Relaxed structures: P3121 Te(10-10) on R-3m RbTbS2(10-14)

4 cells of Te(10-10) on 3 of RbTbS2(10-14), with [1-210] along [20-2-1]; the film is strained by +2.4% and +0.1% in the plane and −1.9% along its normal. The learned potential PET-MAD placed the film on the substrate, for up to three pairs of terminations. DFT then relaxed up to 6 Å on each side of the interface, with the rest of the substrate held and the rest of the film rigid, and the same atoms of each slab alone.

The interface (Rb21S42Tb21Te72), relaxed in r2SCAN+rVV10:
156
Lattice="0 8.9391 0 -12.1858 0 0 0 0 56" pbc="T T F"
S -10.153 0.492 6.914
S -6.091 0.492 6.914
S -2.029 0.492 6.914
Rb -12.18 6.745 6.874
Rb -8.118 6.745 6.874
Rb -4.057 6.745 6.874
Tb -8.125 2.213 7.347
Tb -4.063 2.213 7.347
Tb -0.001 2.213 7.347
S -10.154 4.123 7.338
S -6.092 4.123 7.338
S -2.03 4.123 7.338
S -8.124 2.313 9.984
S -4.062 2.313 9.984
S 0 2.313 9.984
Tb -10.156 4.22 10.095
Tb -6.094 4.22 10.095
Tb -2.032 4.22 10.095
Rb -10.153 8.614 10.088
Rb -6.091 8.614 10.088
Rb -2.029 8.614 10.088
S -8.124 6.056 10.31
S -4.062 6.056 10.31
S 0 6.056 10.31
S -10.155 4.152 12.874
S -6.093 4.152 12.874
S -2.031 4.152 12.874
Rb -8.124 1.556 13.097
Rb -4.062 1.556 13.097
Rb 0 1.556 13.097
Tb -8.124 6.026 13.097
Tb -4.062 6.026 13.097
Tb 0 6.026 13.097
S -10.155 7.899 13.319
S -6.093 7.899 13.319
S -2.031 7.899 13.319
S -8.124 5.998 15.869
S -4.062 5.998 15.869
S 0 5.998 15.869
Rb -10.155 3.402 16.091
Rb -6.093 3.402 16.091
Rb -2.031 3.402 16.091
Tb -10.155 7.872 16.091
Tb -6.093 7.872 16.091
Tb -2.031 7.872 16.091
S -8.124 0.806 16.314
S -4.062 0.806 16.314
S 0 0.806 16.314
S -10.155 7.844 18.863
S -6.093 7.844 18.863
S -2.031 7.844 18.863
Tb -8.124 0.778 19.086
Tb -4.062 0.778 19.086
Tb 0 0.778 19.086
Rb -8.124 5.248 19.086
Rb -4.062 5.248 19.086
Rb 0 5.248 19.086
S -10.155 2.652 19.308
S -6.093 2.652 19.308
S -2.031 2.652 19.308
S -12.181 0.726 21.877
S -8.121 0.725 21.861
S -4.058 0.729 21.874
Rb -2.035 7.107 22.02
Tb -10.152 2.577 22.09
Tb -6.085 2.578 22.083
Tb -2.03 2.574 22.101
Rb -10.158 7.103 22.122
Rb -6.07 7.096 22.055
S -8.123 4.483 22.23
S -4.057 4.468 22.247
S -12.177 4.483 22.266
S -10.138 2.628 24.847
S -6.092 2.631 24.839
S -2.026 2.652 24.857
Tb -12.156 4.493 24.936
Tb -8.092 4.508 24.903
Tb -4.094 4.509 24.928
S -2.061 6.358 25.067
Rb -8.132 8.911 25.147
S -6.054 6.33 25.174
Rb -12.107 0.037 25.363
Rb -4.095 0.07 25.378
S -10.146 6.263 25.352
Te -1.42 5.904 27.782
Te -7.928 5.853 27.889
Te -7.716 1.532 28.272
Te -1.559 1.494 28.276
Te -3.631 4.264 28.571
Te -9.863 4.21 29.144
Te -9.768 8.696 29.093
Te -3.635 8.697 29.075
Te -5.688 5.908 29.655
Te -11.814 5.983 30.099
Te -5.621 1.519 30.151
Te -11.727 1.477 30.258
Te -7.646 3.725 31.886
Te -1.549 3.729 31.903
Te -7.64 8.139 31.902
Te -1.572 8.189 31.924
Te -9.675 1.971 32.897
Te -3.582 1.971 32.897
Te -9.675 6.441 32.897
Te -3.582 6.441 32.897
Te -11.696 3.707 33.904
Te -5.604 3.707 33.904
Te -11.696 8.177 33.904
Te -5.604 8.177 33.904
Te -7.635 1.474 35.683
Te -1.542 1.474 35.683
Te -7.635 5.944 35.683
Te -1.542 5.944 35.683
Te -9.675 4.206 36.693
Te -3.582 4.206 36.693
Te -9.675 8.675 36.693
Te -3.582 8.675 36.693
Te -11.696 1.472 37.7
Te -5.604 1.472 37.7
Te -11.696 5.942 37.7
Te -5.604 5.942 37.7
Te -7.635 3.709 39.479
Te -1.542 3.709 39.479
Te -7.635 8.178 39.479
Te -1.542 8.178 39.479
Te -9.675 1.971 40.488
Te -3.582 1.971 40.488
Te -9.675 6.441 40.488
Te -3.582 6.441 40.488
Te -11.696 3.707 41.496
Te -5.604 3.707 41.496
Te -11.696 8.177 41.496
Te -5.604 8.177 41.496
Te -7.635 1.474 43.275
Te -1.542 1.474 43.275
Te -7.635 5.944 43.275
Te -1.542 5.944 43.275
Te -9.675 4.206 44.285
Te -3.582 4.206 44.285
Te -9.675 8.675 44.285
Te -3.582 8.675 44.285
Te -11.708 1.473 45.272
Te -5.615 1.473 45.272
Te -11.708 5.942 45.272
Te -5.615 5.942 45.272
Te -7.681 3.706 47.115
Te -1.588 3.706 47.115
Te -7.681 8.176 47.115
Te -1.588 8.176 47.115
Te -9.697 1.975 48.208
Te -3.604 1.975 48.208
Te -9.697 6.445 48.208
Te -3.604 6.445 48.208
Te -11.745 3.636 49.089
Te -5.652 3.636 49.089
Te -11.745 8.105 49.089
Te -5.652 8.105 49.089

The strained slab of P3121 Te(10-10) alone (Te72), relaxed in r2SCAN+rVV10:
72
Lattice="0 8.9391 0 -12.1858 0 0 0 0 34.56" pbc="T T F"
Te -7.623 1.379 6.809
Te -1.531 1.377 6.811
Te -7.623 5.848 6.81
Te -1.53 5.847 6.81
Te -9.663 4.172 7.731
Te -3.571 4.172 7.73
Te -9.663 8.642 7.73
Te -3.572 8.641 7.73
Te -11.697 1.444 8.77
Te -5.605 1.445 8.77
Te -11.697 5.913 8.77
Te -5.605 5.913 8.77
Te -7.659 3.681 10.595
Te -1.566 3.681 10.595
Te -7.659 8.151 10.595
Te -1.566 8.151 10.595
Te -9.693 1.947 11.591
Te -3.599 1.947 11.591
Te -9.693 6.417 11.591
Te -3.599 6.417 11.591
Te -11.714 3.683 12.599
Te -5.621 3.683 12.599
Te -11.714 8.153 12.599
Te -5.621 8.153 12.599
Te -7.652 1.45 14.378
Te -1.559 1.45 14.378
Te -7.652 5.92 14.378
Te -1.559 5.92 14.378
Te -9.693 4.182 15.387
Te -3.599 4.182 15.387
Te -9.693 8.652 15.387
Te -3.599 8.652 15.387
Te -11.714 1.448 16.395
Te -5.621 1.448 16.395
Te -11.714 5.918 16.395
Te -5.621 5.918 16.395
Te -7.652 3.685 18.174
Te -1.559 3.685 18.174
Te -7.652 8.155 18.174
Te -1.559 8.155 18.174
Te -9.693 1.947 19.183
Te -3.599 1.947 19.183
Te -9.693 6.417 19.183
Te -3.599 6.417 19.183
Te -11.714 3.683 20.191
Te -5.621 3.683 20.191
Te -11.714 8.153 20.191
Te -5.621 8.153 20.191
Te -7.652 1.45 21.97
Te -1.559 1.45 21.97
Te -7.652 5.92 21.97
Te -1.559 5.92 21.97
Te -9.693 4.182 22.98
Te -3.599 4.182 22.98
Te -9.693 8.652 22.98
Te -3.599 8.652 22.98
Te -11.725 1.449 23.967
Te -5.632 1.449 23.967
Te -11.725 5.918 23.967
Te -5.632 5.918 23.967
Te -7.698 3.683 25.81
Te -1.605 3.683 25.81
Te -7.698 8.152 25.81
Te -1.605 8.152 25.81
Te -9.714 1.951 26.903
Te -3.621 1.951 26.903
Te -9.714 6.421 26.903
Te -3.621 6.421 26.903
Te -11.762 3.612 27.784
Te -5.669 3.612 27.784
Te -11.762 8.082 27.784
Te -5.669 8.082 27.784
